Relaxed structures from a DFT study of S substituting for W at the (114)[1-10] symmetric tilt grain boundary in C11b WSi2

They can include metastable forms and reference structures, such as a clean host or a free molecule. Learned potentials proposed many of the starting structures, and made any amorphous part.

A periodic cell (1 S, 96 Si and 47 W atoms), relaxed in r2SCAN with the first 24 atoms held:
144
Lattice="6.8128 -5.9878 0 6.8128 5.9878 0 0 0 24.0096" pbc="T T T"
Si 7.663 -3.423 0.211
Si 5.392 2.565 0.211
Si 9.934 2.565 0.211
W 2.41 -1.005 0.593
W 6.952 -1.005 0.593
W 11.494 -1.005 0.593
Si 2.732 1.498 1.086
Si 7.274 1.498 1.086
Si 11.815 1.498 1.086
Si 4.811 -1.777 1.706
Si 9.353 -1.777 1.706
Si 7.082 4.211 1.706
Si 1.899 0.114 22.129
Si 6.441 0.114 22.129
Si 10.982 0.114 22.129
Si 6.487 -2.533 22.416
Si 4.215 3.455 22.416
Si 8.757 3.455 22.416
W 6.388 -5.093 22.952
W 4.117 0.895 22.952
W 8.659 0.895 22.952
Si 4.546 -1.522 23.356
Si 9.088 -1.522 23.356
Si 6.817 4.466 23.356
W 7.196 -5.234 2.117
W 4.924 0.755 2.117
W 9.466 0.754 2.115
Si 7.097 -2.674 2.589
Si 4.827 3.312 2.588
Si 9.367 3.313 2.588
Si 2.608 -0.089 3.067
Si 7.15 -0.087 3.068
Si 11.692 -0.09 3.067
W 4.857 -3.511 3.569
W 9.399 -3.512 3.571
W 7.128 2.477 3.576
Si 4.866 -0.921 4.093
Si 9.41 -0.923 4.092
Si 7.138 5.065 4.095
Si 7.127 -4.358 4.539
Si 4.857 1.629 4.543
Si 9.399 1.63 4.538
W 2.597 -1.787 5.058
W 7.131 -1.783 5.057
W 4.867 4.195 5.058
Si 2.581 0.781 5.547
Si 11.671 0.771 5.548
Si 7.131 0.778 5.556
Si 4.856 -2.631 6.03
Si 9.399 -2.628 6.024
Si 7.128 3.36 6.033
W 0.317 -0.06 6.53
W 4.854 -0.052 6.548
W 9.396 -0.06 6.524
Si 7.115 -3.472 7.034
Si 9.398 2.513 7.036
Si 4.855 2.518 7.056
Si 2.57 -0.894 7.51
Si 7.116 -0.9 7.521
Si 11.668 -0.904 7.516
W 11.669 1.648 8.01
W 2.549 1.677 8.019
W 7.147 1.656 8.06
Si 4.823 -1.791 8.466
Si 9.386 -1.737 8.501
Si 7.097 4.262 8.529
Si 7.103 -5.173 8.98
Si 4.81 0.823 8.967
Si 9.476 0.799 8.95
W 7.063 -2.579 9.507
W 4.828 3.379 9.453
W 9.4 3.419 9.516
Si 2.523 -0.022 10.005
Si 7.368 0.015 10.008
Si 11.703 -0.115 10.09
Si 4.715 -3.565 10.444
Si 9.42 -3.404 10.42
Si 7.138 2.568 10.444
W 9.481 -0.885 10.931
W 7.159 5.141 10.959
S 5.837 -1.149 11.134
Si 4.574 1.511 11.293
Si 6.857 -4.361 11.39
Si 9.202 1.627 11.397
Si 3.559 -1.395 11.699
Si 8.356 -2.596 12.329
Si 5.973 3.396 12.27
W 11.336 0.925 12.549
W 2.245 0.952 12.539
W 6.626 0.959 12.624
Si 10.909 -1.501 13.083
Si 8.599 4.356 13.168
Si 6.41 -1.609 13.264
Si 6.587 -4.239 13.741
Si 4.33 1.722 13.705
Si 8.856 1.771 13.67
W 8.712 -0.768 14.143
W 6.441 5.199 14.138
W 4.221 -0.778 14.169
Si 4.278 -3.322 14.525
Si 8.85 -3.36 14.63
Si 6.544 2.642 14.623
Si 1.95 0.069 15.065
Si 6.488 0.069 15.133
Si 11.028 0.081 15.083
W 6.526 -2.517 15.628
W 4.238 3.5 15.584
W 8.782 3.492 15.577
Si 6.49 -5.086 16.122
Si 4.229 0.918 16.123
Si 8.772 0.924 16.11
Si 4.237 -1.653 16.569
Si 8.778 -1.638 16.575
Si 6.506 4.343 16.573
W 8.767 -4.21 17.073
W 6.497 1.786 17.078
W 11.032 1.784 17.062
Si 1.956 -0.782 17.574
Si 6.494 -0.781 17.591
Si 11.035 -0.777 17.577
Si 6.495 -3.359 18.072
Si 4.22 2.638 18.055
Si 8.767 2.633 18.062
W 4.217 0.063 18.544
W 8.76 0.066 18.544
W 13.301 0.063 18.542
Si 4.215 -2.507 19.072
Si 8.758 -2.509 19.075
Si 6.485 3.481 19.076
Si 11.028 0.909 19.549
Si 1.946 0.905 19.554
Si 6.487 0.907 19.558
W 1.937 -1.642 20.037
W 6.48 -1.643 20.042
W 11.022 -1.64 20.036
Si 6.493 -4.236 20.531
Si 4.222 1.755 20.528
Si 8.764 1.755 20.529
Si 4.188 -0.776 20.988
Si 8.731 -0.774 20.987
Si 6.458 5.212 20.988
W 4.24 -3.353 21.503
W 8.783 -3.354 21.505
W 6.511 2.634 21.506

A slab (1 S, 96 Si and 47 W atoms), relaxed in r2SCAN with the first 24 atoms held:
144
Lattice="6.8128 -5.9878 0 6.8128 5.9878 0 0 0 37.21" pbc="T T F"
Si 1.984 0.124 16.901
Si 6.526 0.124 16.901
Si 11.068 0.124 16.901
Si 6.538 -2.527 17.208
Si 4.267 3.461 17.208
Si 8.809 3.461 17.208
W 6.48 -5.102 17.763
W 4.209 0.886 17.763
W 8.751 0.886 17.763
Si 4.564 -1.54 18.155
Si 9.106 -1.54 18.155
Si 6.835 4.448 18.155
Si 7.688 -3.392 19.041
Si 5.416 2.596 19.041
Si 9.958 2.596 19.041
W 2.389 -0.975 19.374
W 6.931 -0.975 19.374
W 11.473 -0.975 19.374
Si 2.749 1.519 19.88
Si 7.291 1.519 19.88
Si 11.833 1.519 19.88
Si 4.812 -1.76 20.519
Si 9.355 -1.76 20.519
Si 7.083 4.228 20.519
Si 6.554 -5.512 6.497
Si 4.282 0.476 6.497
Si 8.824 0.476 6.497
W 2.011 0.801 7.522
W 6.553 0.801 7.522
W 11.095 0.801 7.522
Si 1.989 -1.67 7.926
Si 6.531 -1.67 7.927
Si 11.073 -1.67 7.927
Si 6.546 -4.018 8.268
Si 4.276 1.97 8.268
Si 8.817 1.97 8.268
W 4.268 -0.77 8.923
W 8.81 -0.77 8.923
W 6.539 5.218 8.923
Si 4.272 -3.314 9.294
Si 8.814 -3.314 9.294
Si 6.543 2.674 9.294
Si 1.999 0.068 9.887
Si 6.541 0.068 9.887
Si 11.082 0.068 9.887
W 6.542 -2.485 10.414
W 4.271 3.503 10.414
W 8.813 3.503 10.414
Si 6.541 -5.044 10.833
Si 4.27 0.944 10.833
Si 8.812 0.944 10.833
Si 4.27 -1.641 11.351
Si 8.812 -1.641 11.351
Si 6.541 4.347 11.351
W 8.813 -4.192 11.864
W 6.542 1.796 11.864
W 11.084 1.796 11.864
Si 1.999 -0.77 12.36
Si 6.541 -0.769 12.36
Si 11.083 -0.77 12.36
Si 6.542 -3.347 12.845
Si 4.271 2.64 12.845
Si 8.812 2.64 12.845
W 4.27 0.079 13.333
W 8.812 0.079 13.333
W 13.354 0.079 13.333
Si 4.269 -2.494 13.857
Si 8.811 -2.494 13.858
Si 6.54 3.494 13.857
Si 2 0.923 14.329
Si 6.542 0.923 14.329
Si 11.084 0.923 14.329
W 1.998 -1.629 14.84
W 6.54 -1.63 14.84
W 11.082 -1.63 14.84
Si 6.549 -4.224 15.323
Si 4.278 1.763 15.323
Si 8.82 1.764 15.323
Si 4.258 -0.766 15.773
Si 8.8 -0.766 15.773
Si 6.529 5.222 15.773
W 4.295 -3.346 16.299
W 8.837 -3.346 16.299
W 6.566 2.642 16.298
W 7.214 -5.217 20.925
W 4.941 0.77 20.927
W 9.479 0.768 20.922
Si 7.105 -2.658 21.41
Si 4.833 3.329 21.405
Si 9.374 3.329 21.402
Si 2.627 -0.072 21.882
Si 7.165 -0.077 21.884
Si 11.708 -0.076 21.875
W 4.87 -3.503 22.367
W 9.414 -3.5 22.378
W 7.141 2.485 22.372
Si 4.889 -0.913 22.922
Si 9.43 -0.916 22.917
Si 7.158 5.081 22.916
Si 7.149 -4.35 23.368
Si 4.876 1.634 23.365
Si 9.417 1.629 23.353
W 2.624 -1.783 23.851
W 7.162 -1.782 23.871
W 4.889 4.202 23.855
Si 2.607 0.782 24.39
Si 7.157 0.777 24.383
Si 11.696 0.772 24.367
Si 4.895 -2.63 24.841
Si 7.16 3.361 24.84
Si 9.428 -2.639 24.86
W 0.336 -0.055 25.34
W 9.426 -0.076 25.348
W 4.879 -0.06 25.383
Si 4.902 2.525 25.84
Si 9.444 2.49 25.818
Si 7.156 -3.48 25.887
Si 2.596 -0.903 26.355
Si 7.163 -0.878 26.404
Si 11.689 -0.907 26.356
W 2.637 1.631 26.843
W 11.705 1.629 26.784
W 7.2 1.672 26.814
Si 4.813 -1.853 27.287
Si 7.16 4.24 27.326
Si 9.382 -1.81 27.364
Si 9.5 0.791 27.833
Si 4.949 0.912 27.794
Si 7.15 -5.124 27.921
W 9.406 3.351 28.222
W 7.028 -2.563 28.308
W 4.884 3.381 28.274
Si 2.428 -0.04 28.854
Si 11.753 0.047 28.93
Si 7.464 0.204 29.082
Si 4.725 -3.559 29.286
Si 6.976 2.474 29.311
S 5.475 -0.621 29.448
Si 3.007 2.284 29.437
W 9.501 -1.055 29.724
W 7.163 4.919 29.716
Si 8.008 -2.727 30.619
Si 11.752 -1.474 30.741
Si 8.758 3.187 30.698

A slab (1 S, 96 Si and 47 W atoms), relaxed in r2SCAN with the first 24 atoms held:
144
Lattice="6.8128 -5.9878 0 6.8128 5.9878 0 0 0 37.21" pbc="T T F"
Si 1.984 0.124 16.901
Si 6.526 0.124 16.901
Si 11.068 0.124 16.901
Si 6.538 -2.527 17.208
Si 4.267 3.461 17.208
Si 8.809 3.461 17.208
W 6.48 -5.102 17.763
W 4.209 0.886 17.763
W 8.751 0.886 17.763
Si 4.564 -1.54 18.155
Si 9.106 -1.54 18.155
Si 6.835 4.448 18.155
Si 7.688 -3.392 19.041
Si 5.416 2.596 19.041
Si 9.958 2.596 19.041
W 2.389 -0.975 19.374
W 6.931 -0.975 19.374
W 11.473 -0.975 19.374
Si 2.749 1.519 19.88
Si 7.291 1.519 19.88
Si 11.833 1.519 19.88
Si 4.812 -1.76 20.519
Si 9.355 -1.76 20.519
Si 7.083 4.228 20.519
Si 6.554 -5.511 6.497
Si 4.283 0.477 6.497
Si 8.825 0.476 6.497
W 2.011 0.801 7.522
W 6.553 0.801 7.522
W 11.095 0.801 7.522
Si 1.989 -1.67 7.927
Si 6.531 -1.67 7.927
Si 11.073 -1.67 7.927
Si 6.547 -4.018 8.268
Si 4.276 1.97 8.268
Si 8.818 1.97 8.268
W 4.268 -0.77 8.922
W 8.81 -0.77 8.923
W 6.54 5.217 8.923
Si 4.272 -3.314 9.294
Si 8.814 -3.314 9.294
Si 6.543 2.674 9.294
Si 1.999 0.068 9.887
Si 6.541 0.068 9.887
Si 11.083 0.068 9.887
W 6.542 -2.485 10.414
W 4.271 3.503 10.414
W 8.813 3.503 10.414
Si 6.541 -5.044 10.833
Si 4.27 0.944 10.833
Si 8.812 0.944 10.833
Si 4.27 -1.641 11.351
Si 8.812 -1.641 11.351
Si 6.541 4.347 11.351
W 8.813 -4.192 11.864
W 6.542 1.796 11.864
W 11.084 1.796 11.864
Si 1.999 -0.77 12.36
Si 6.541 -0.769 12.36
Si 11.083 -0.77 12.36
Si 6.542 -3.347 12.845
Si 4.271 2.64 12.845
Si 8.813 2.641 12.845
W 4.27 0.079 13.333
W 8.812 0.079 13.333
W 13.354 0.079 13.333
Si 4.269 -2.494 13.857
Si 8.811 -2.494 13.858
Si 6.54 3.493 13.857
Si 2 0.923 14.329
Si 6.542 0.923 14.329
Si 11.084 0.923 14.329
W 1.998 -1.629 14.84
W 6.54 -1.63 14.84
W 11.082 -1.63 14.84
Si 6.549 -4.224 15.323
Si 4.278 1.763 15.323
Si 8.82 1.764 15.323
Si 4.258 -0.766 15.773
Si 8.8 -0.766 15.773
Si 6.529 5.222 15.773
W 4.295 -3.345 16.298
W 8.837 -3.346 16.299
W 6.566 2.642 16.298
W 7.215 -5.217 20.925
W 4.94 0.769 20.929
W 9.479 0.768 20.921
Si 7.106 -2.659 21.41
Si 4.832 3.328 21.404
Si 9.374 3.329 21.405
Si 2.628 -0.073 21.882
Si 7.166 -0.078 21.884
Si 11.708 -0.077 21.873
W 4.872 -3.504 22.364
W 9.415 -3.5 22.379
W 7.14 2.483 22.37
Si 4.89 -0.915 22.925
Si 9.43 -0.916 22.918
Si 7.158 5.079 22.916
Si 7.149 -4.351 23.369
Si 4.875 1.632 23.366
Si 9.418 1.631 23.354
W 2.624 -1.783 23.852
W 7.162 -1.783 23.872
W 4.892 4.199 23.851
Si 2.608 0.781 24.393
Si 7.155 0.776 24.384
Si 11.699 0.769 24.363
Si 4.897 -2.636 24.838
Si 7.164 3.356 24.837
Si 9.426 -2.637 24.863
W 0.347 -0.059 25.341
W 9.422 -0.076 25.343
W 4.879 -0.065 25.392
Si 4.895 2.52 25.839
Si 9.443 2.496 25.827
Si 7.155 -3.489 25.888
Si 11.681 -0.908 26.346
Si 2.608 -0.905 26.375
Si 7.17 -0.884 26.409
W 2.632 1.628 26.848
W 11.7 1.624 26.759
W 7.192 1.676 26.812
Si 4.831 -1.865 27.282
Si 7.155 4.22 27.297
Si 9.388 -1.804 27.365
Si 9.49 0.809 27.842
Si 4.953 0.916 27.81
Si 7.129 -5.132 27.938
W 7.028 -2.585 28.314
W 4.879 3.386 28.26
W 9.418 3.37 28.257
Si 2.415 0.006 28.883
Si 11.748 0.042 28.893
Si 7.478 0.266 29.156
Si 4.729 -3.566 29.257
Si 7.075 2.516 29.294
S 5.52 -0.605 29.452
Si 3.015 2.315 29.457
W 9.503 -1.04 29.717
W 7.106 4.911 29.68
Si 8.014 -2.709 30.629
Si 2.536 -1.615 30.619
Si 11.729 -1.364 30.785

A slab (1 S, 96 Si and 47 W atoms), relaxed in r2SCAN with the first 24 atoms held:
144
Lattice="6.8128 -5.9878 0 6.8128 5.9878 0 0 0 37.21" pbc="T T F"
Si 1.984 0.124 16.901
Si 6.526 0.124 16.901
Si 11.068 0.124 16.901
Si 6.538 -2.527 17.208
Si 4.267 3.461 17.208
Si 8.809 3.461 17.208
W 6.48 -5.102 17.763
W 4.209 0.886 17.763
W 8.751 0.886 17.763
Si 4.564 -1.54 18.155
Si 9.106 -1.54 18.155
Si 6.835 4.448 18.155
Si 7.688 -3.392 19.041
Si 5.416 2.596 19.041
Si 9.958 2.596 19.041
W 2.389 -0.975 19.374
W 6.931 -0.975 19.374
W 11.473 -0.975 19.374
Si 2.749 1.519 19.88
Si 7.291 1.519 19.88
Si 11.833 1.519 19.88
Si 4.812 -1.76 20.519
Si 9.355 -1.76 20.519
Si 7.083 4.228 20.519
Si 6.553 -5.511 6.497
Si 4.282 0.476 6.497
Si 8.824 0.476 6.497
W 2.01 0.801 7.522
W 6.552 0.801 7.522
W 11.094 0.801 7.522
Si 1.99 -1.67 7.927
Si 6.532 -1.67 7.927
Si 11.074 -1.67 7.927
Si 6.546 -4.018 8.268
Si 4.275 1.97 8.268
Si 8.817 1.97 8.268
W 4.269 -0.77 8.923
W 8.811 -0.77 8.923
W 6.54 5.218 8.923
Si 4.272 -3.314 9.294
Si 8.813 -3.314 9.294
Si 6.543 2.674 9.294
Si 1.999 0.069 9.887
Si 6.541 0.069 9.887
Si 11.083 0.069 9.887
W 6.542 -2.485 10.414
W 4.271 3.503 10.414
W 8.813 3.503 10.414
Si 6.541 -5.044 10.833
Si 4.27 0.944 10.833
Si 8.812 0.944 10.833
Si 4.27 -1.641 11.351
Si 8.812 -1.641 11.351
Si 6.541 4.347 11.351
W 8.813 -4.191 11.864
W 6.542 1.796 11.864
W 11.084 1.796 11.864
Si 1.999 -0.769 12.36
Si 6.541 -0.769 12.36
Si 11.083 -0.769 12.36
Si 6.542 -3.347 12.845
Si 4.271 2.641 12.845
Si 8.812 2.641 12.845
W 4.27 0.079 13.333
W 8.812 0.079 13.333
W 13.354 0.079 13.333
Si 4.269 -2.494 13.857
Si 8.811 -2.494 13.857
Si 6.54 3.494 13.857
Si 2 0.923 14.329
Si 6.542 0.923 14.329
Si 11.084 0.923 14.329
W 1.998 -1.629 14.84
W 6.54 -1.629 14.84
W 11.082 -1.629 14.841
Si 6.549 -4.224 15.323
Si 4.278 1.764 15.323
Si 8.82 1.764 15.323
Si 4.258 -0.766 15.773
Si 8.799 -0.766 15.773
Si 6.529 5.222 15.773
W 4.295 -3.345 16.299
W 8.837 -3.345 16.299
W 6.566 2.643 16.298
W 7.212 -5.219 20.919
W 4.938 0.769 20.927
W 9.48 0.771 20.918
Si 7.102 -2.658 21.407
Si 4.833 3.325 21.402
Si 9.374 3.328 21.405
Si 2.625 -0.078 21.884
Si 7.162 -0.075 21.886
Si 11.707 -0.074 21.88
W 4.869 -3.5 22.371
W 9.415 -3.504 22.373
W 7.139 2.486 22.377
Si 4.885 -0.916 22.935
Si 9.43 -0.914 22.909
Si 7.156 5.074 22.914
Si 7.144 -4.354 23.36
Si 4.876 1.628 23.373
Si 9.416 1.636 23.361
W 4.89 4.196 23.847
W 2.62 -1.783 23.859
W 7.16 -1.781 23.854
Si 2.607 0.775 24.381
Si 7.151 0.772 24.391
Si 11.694 0.796 24.376
Si 9.43 -2.634 24.845
Si 4.887 -2.613 24.891
Si 7.148 3.348 24.853
W 0.336 -0.076 25.33
W 9.427 -0.067 25.324
W 4.883 -0.067 25.406
Si 7.158 -3.488 25.846
Si 4.883 2.492 25.87
Si 9.439 2.505 25.862
Si 2.59 -0.923 26.345
Si 11.703 -0.924 26.297
Si 7.152 -0.902 26.365
W 11.703 1.635 26.77
W 2.607 1.65 26.806
W 7.172 1.659 26.834
Si 9.409 -1.749 27.333
Si 7.168 4.21 27.36
Si 4.883 -1.866 27.508
Si 7.137 -5.159 27.838
Si 9.431 0.814 27.793
Si 4.846 0.798 27.911
W 7.244 -2.654 28.267
W 9.333 3.325 28.316
W 4.85 3.385 28.262
Si 2.61 -0.128 28.742
Si 11.734 -0.053 28.675
Si 7.171 -0.168 28.836
Si 9.589 -3.452 29.346
Si 6.501 2.03 29.434
W 9.495 -0.829 29.691
W 7.158 5.061 29.708
Si 7.642 -4.551 30.279
S 9.778 1.757 30.295
Si 11.742 -1.233 30.681
Si 7.923 -2.352 30.831
Si 8.126 3.064 30.767

A slab (96 Si and 48 W atoms), relaxed in r2SCAN with the first 24 atoms held:
144
Lattice="6.8128 -5.9878 0 6.8128 5.9878 0 0 0 37.21" pbc="T T F"
Si 1.984 0.124 16.901
Si 6.526 0.124 16.901
Si 11.068 0.124 16.901
Si 6.538 -2.527 17.208
Si 4.267 3.461 17.208
Si 8.809 3.461 17.208
W 6.48 -5.102 17.763
W 4.209 0.886 17.763
W 8.751 0.886 17.763
Si 4.564 -1.54 18.155
Si 9.106 -1.54 18.155
Si 6.835 4.448 18.155
Si 7.688 -3.392 19.041
Si 5.416 2.596 19.041
Si 9.958 2.596 19.041
W 2.389 -0.975 19.374
W 6.931 -0.975 19.374
W 11.473 -0.975 19.374
Si 2.749 1.519 19.88
Si 7.291 1.519 19.88
Si 11.833 1.519 19.88
Si 4.812 -1.76 20.519
Si 9.355 -1.76 20.519
Si 7.083 4.228 20.519
Si 6.553 -5.511 6.497
Si 4.282 0.476 6.497
Si 8.824 0.476 6.497
W 2.01 0.801 7.521
W 6.552 0.801 7.521
W 11.094 0.801 7.521
Si 1.99 -1.67 7.926
Si 6.532 -1.67 7.926
Si 11.074 -1.67 7.926
Si 6.546 -4.018 8.268
Si 4.275 1.97 8.268
Si 8.817 1.97 8.268
W 4.269 -0.77 8.922
W 8.811 -0.77 8.922
W 6.54 5.218 8.922
Si 4.272 -3.314 9.293
Si 8.814 -3.314 9.293
Si 6.543 2.674 9.293
Si 1.999 0.068 9.887
Si 6.541 0.068 9.887
Si 11.083 0.068 9.887
W 6.542 -2.485 10.414
W 4.271 3.503 10.414
W 8.813 3.503 10.414
Si 6.541 -5.044 10.833
Si 4.27 0.944 10.833
Si 8.812 0.944 10.833
Si 4.27 -1.641 11.351
Si 8.812 -1.641 11.351
Si 6.541 4.347 11.351
W 8.813 -4.192 11.864
W 6.542 1.796 11.864
W 11.084 1.796 11.864
Si 1.999 -0.769 12.36
Si 6.541 -0.769 12.36
Si 11.083 -0.769 12.36
Si 6.542 -3.347 12.845
Si 4.271 2.64 12.845
Si 8.813 2.641 12.845
W 4.27 0.079 13.333
W 8.812 0.079 13.333
W 13.354 0.079 13.333
Si 4.269 -2.494 13.857
Si 8.811 -2.494 13.857
Si 6.54 3.493 13.857
Si 2.001 0.923 14.329
Si 6.542 0.923 14.329
Si 11.084 0.923 14.329
W 1.998 -1.629 14.84
W 6.54 -1.629 14.84
W 11.082 -1.629 14.84
Si 6.549 -4.224 15.323
Si 4.278 1.764 15.323
Si 8.82 1.764 15.323
Si 4.258 -0.766 15.773
Si 8.8 -0.766 15.773
Si 6.529 5.222 15.773
W 4.295 -3.345 16.298
W 8.837 -3.345 16.298
W 6.566 2.643 16.298
W 7.211 -5.22 20.919
W 4.939 0.768 20.924
W 9.481 0.769 20.92
Si 7.104 -2.659 21.406
Si 4.833 3.325 21.406
Si 9.374 3.327 21.407
Si 2.624 -0.078 21.882
Si 7.165 -0.077 21.882
Si 11.707 -0.077 21.881
W 4.87 -3.505 22.366
W 9.414 -3.502 22.37
W 7.14 2.485 22.369
Si 4.889 -0.914 22.923
Si 9.43 -0.911 22.922
Si 7.159 5.073 22.921
Si 7.148 -4.356 23.361
Si 4.877 1.63 23.373
Si 9.417 1.633 23.366
W 2.616 -1.788 23.855
W 7.162 -1.787 23.85
W 4.892 4.199 23.855
Si 2.613 0.77 24.379
Si 7.154 0.771 24.383
Si 11.694 0.776 24.38
Si 9.429 -2.637 24.848
Si 4.881 -2.635 24.85
Si 7.158 3.345 24.857
W 0.352 -0.066 25.346
W 9.422 -0.067 25.349
W 4.881 -0.075 25.36
Si 7.146 -3.499 25.837
Si 4.889 2.485 25.877
Si 9.432 2.493 25.871
Si 11.697 -0.945 26.339
Si 2.617 -0.917 26.374
Si 7.15 -0.895 26.383
W 2.621 1.643 26.821
W 11.694 1.607 26.763
W 7.15 1.654 26.806
Si 9.414 -1.759 27.33
Si 7.172 4.214 27.347
Si 4.897 -1.885 27.356
Si 7.1 -5.153 27.879
Si 4.929 0.8 27.94
Si 9.426 0.846 27.95
W 7.192 -2.654 28.239
W 4.907 3.393 28.309
W 9.4 3.393 28.294
Si 11.668 -0.01 28.743
Si 2.637 0.044 28.882
Si 7.156 0.031 29.055
Si 9.483 -3.454 29.288
Si 7.15 2.444 29.283
W 4.87 -1.09 29.644
W 9.428 -1.006 29.706
W 7.139 5.063 29.739
Si 7.553 -4.428 30.28
Si 7.121 -1.858 30.675
Si 2.642 -1.516 30.653
Si 11.687 -1.181 30.742

A slab (1 S, 96 Si and 47 W atoms), relaxed in r2SCAN with the first 24 atoms held:
144
Lattice="6.8128 -5.9878 0 6.8128 5.9878 0 0 0 37.21" pbc="T T F"
Si 1.984 0.124 16.901
Si 6.526 0.124 16.901
Si 11.068 0.124 16.901
Si 6.538 -2.527 17.208
Si 4.267 3.461 17.208
Si 8.809 3.461 17.208
W 6.48 -5.102 17.763
W 4.209 0.886 17.763
W 8.751 0.886 17.763
Si 4.564 -1.54 18.155
Si 9.106 -1.54 18.155
Si 6.835 4.448 18.155
Si 7.688 -3.392 19.041
Si 5.416 2.596 19.041
Si 9.958 2.596 19.041
W 2.389 -0.975 19.374
W 6.931 -0.975 19.374
W 11.473 -0.975 19.374
Si 2.749 1.519 19.88
Si 7.291 1.519 19.88
Si 11.833 1.519 19.88
Si 4.812 -1.76 20.519
Si 9.355 -1.76 20.519
Si 7.083 4.228 20.519
Si 6.558 -5.469 6.493
Si 8.817 0.367 6.546
Si 4.262 0.52 6.494
W 6.552 0.774 7.495
W 11.08 0.778 7.495
W 2.005 0.785 7.55
Si 1.992 -1.668 7.931
Si 11.229 -1.605 7.949
Si 6.407 -1.604 7.957
Si 8.814 1.974 8.205
Si 6.587 -4.022 8.312
Si 4.227 1.98 8.301
W 4.215 -0.761 8.95
W 6.597 5.228 8.953
Si 4.271 -3.316 9.267
Si 6.54 2.672 9.266
Si 8.814 -3.416 9.452
Si 6.6 0.047 9.846
Si 11.023 0.045 9.844
Si 2.001 0.051 9.933
W 6.55 -2.487 10.415
W 4.262 3.501 10.416
W 8.812 3.481 10.399
Si 6.512 -5.053 10.841
Si 4.299 0.935 10.84
Si 8.812 0.945 10.844
Si 8.813 -1.557 11.201
Si 4.266 -1.634 11.353
Si 6.545 4.353 11.354
W 8.813 -4.208 11.89
W 6.536 1.797 11.852
W 11.09 1.797 11.852
Si 1.999 -0.769 12.365
Si 6.545 -0.77 12.354
Si 11.079 -0.769 12.353
Si 6.559 -3.34 12.845
Si 4.255 2.648 12.844
Si 8.813 2.632 12.836
W 4.269 0.077 13.341
W 8.813 0.085 13.33
W 13.355 0.077 13.341
Si 8.812 -2.476 13.834
Si 4.273 -2.497 13.854
Si 6.536 3.491 13.855
Si 2.001 0.919 14.344
Si 6.538 0.922 14.329
Si 11.089 0.923 14.329
W 1.998 -1.632 14.836
W 6.541 -1.628 14.843
W 11.081 -1.629 14.843
Si 6.549 -4.222 15.322
Si 4.277 1.766 15.322
Si 8.82 1.76 15.32
Si 4.26 -0.766 15.773
Si 8.801 -0.766 15.771
Si 6.527 5.222 15.773
W 4.295 -3.345 16.297
W 8.837 -3.344 16.299
W 6.567 2.642 16.297
W 7.211 -5.22 20.921
W 4.941 0.768 20.922
W 9.481 0.768 20.923
Si 7.105 -2.66 21.408
Si 4.833 3.327 21.407
Si 9.375 3.327 21.407
Si 2.624 -0.077 21.88
Si 7.167 -0.077 21.88
Si 11.707 -0.078 21.881
W 4.871 -3.504 22.367
W 9.413 -3.504 22.366
W 7.143 2.483 22.367
Si 4.888 -0.913 22.921
Si 9.43 -0.914 22.924
Si 7.159 5.073 22.92
Si 7.148 -4.356 23.362
Si 4.876 1.634 23.364
Si 9.418 1.633 23.366
W 2.619 -1.788 23.858
W 7.161 -1.787 23.862
W 4.893 4.201 23.859
Si 2.613 0.774 24.374
Si 7.151 0.769 24.374
Si 11.697 0.772 24.375
Si 4.887 -2.638 24.847
Si 7.16 3.347 24.847
Si 9.43 -2.637 24.853
W 4.887 -0.066 25.346
W 0.343 -0.067 25.35
W 9.428 -0.068 25.357
Si 7.156 -3.506 25.852
Si 4.883 2.489 25.863
Si 9.432 2.488 25.864
Si 2.614 -0.911 26.38
Si 7.154 -0.908 26.388
Si 11.697 -0.915 26.382
W 2.617 1.643 26.789
W 7.165 1.645 26.799
W 11.7 1.646 26.798
Si 4.875 -1.79 27.321
Si 9.417 -1.789 27.341
Si 7.145 4.189 27.319
Si 7.169 -5.175 27.919
Si 4.896 0.833 27.922
Si 9.424 0.818 27.933
W 7.138 -2.637 28.278
W 4.872 3.366 28.298
W 9.418 3.359 28.294
Si 7.151 0.049 28.959
Si 2.623 0.135 28.95
Si 11.72 0.141 28.969
Si 4.861 -3.521 29.294
Si 9.316 -3.528 29.286
Si 7.128 2.428 29.282
W 4.859 -1.021 29.67
W 7.219 4.917 29.681
W 9.537 -1.066 29.761
Si 7.009 -1.651 30.658
Si 2.645 -1.369 30.725
Si 11.829 -1.398 30.697
S 8.63 -1.462 31.962
